Relaxed crystal structures

Li3BiO4 (P2/c), relaxed in r2SCAN:
{"group": "P2/c", "cell": {"a": 5.183, "b": 6.275, "c": 5.277, "beta": 107.86}, "sites": [["Li", "2e", 0, 0.0677, 0.25], ["Li", "2e", 0, 0.6524, 0.25], ["Li", "2f", 0.5, 0.8878, 0.25], ["Bi", "2f", 0.5, 0.3502, 0.25], ["O", "4g", 0.2498, 0.1278, 0.0155], ["O", "4g", 0.2647, 0.3942, 0.5125]]}

Li3PaS4 (P2/c), relaxed in r2SCAN:
{"group": "P2/c", "cell": {"a": 6.501, "b": 7.626, "c": 6.676, "beta": 110.02}, "sites": [["Li", "2e", 0, 0.0971, 0.25], ["Li", "2e", 0, 0.6444, 0.25], ["Li", "2f", 0.5, 0.8824, 0.25], ["Pa", "2f", 0.5, 0.3531, 0.25], ["S", "4g", 0.2468, 0.1249, 0.0085], ["S", "4g", 0.2602, 0.3871, 0.5005]]}
